Relaxed crystal structures

Y3BiO7 (Cmcm), relaxed in r2SCAN:
{"group": "Cmcm", "cell": {"a": 7.518, "b": 10.638, "c": 7.605}, "sites": [["Y", "4a", 0, 0, 0], ["Y", "8g", 0.2339, 0.2644, 0.25], ["Bi", "4b", 0, 0.5, 0], ["O", "4c", 0, 0.1372, 0.25], ["O", "4c", 0, 0.4169, 0.25], ["O", "4c", 0, 0.8689, 0.25], ["O", "16h", 0.2073, 0.3736, 0.53]]}

Dy3Sb5O12 (I-43m), relaxed in r2SCAN:
{"group": "I-43m", "cell": {"a": 10.773}, "sites": [["Dy", "12d", 0.25, 0.5, 0], ["Sb", "8c", 0.2421, 0.2421, 0.2421], ["Sb", "12e", 0.2824, 0, 0], ["O", "24g", 0.1001, 0.1001, 0.3967], ["O", "24g", 0.1394, 0.1394, 0.6602]]}

LaPO (Cmcm), relaxed in r2SCAN:
{"group": "Cmcm", "cell": {"a": 4.144, "b": 13.804, "c": 3.988}, "sites": [["La", "4c", 0, 0.1609, 0.25], ["P", "4c", 0, 0.4612, 0.25], ["O", "4c", 0, 0.7452, 0.25]]}

LaPO (P21/m), relaxed in r2SCAN:
{"group": "P2_1/m", "cell": {"a": 5.845, "b": 5.77, "c": 7.47, "beta": 85.81}, "sites": [["La", "2e", 0.9877, 0.25, 0.1589], ["La", "2e", 0.4851, 0.75, 0.1692], ["O", "4f", 0.2559, 0.5008, -0.0012], ["P", "4f", 0.1869, 0.4472, 0.4969]]}
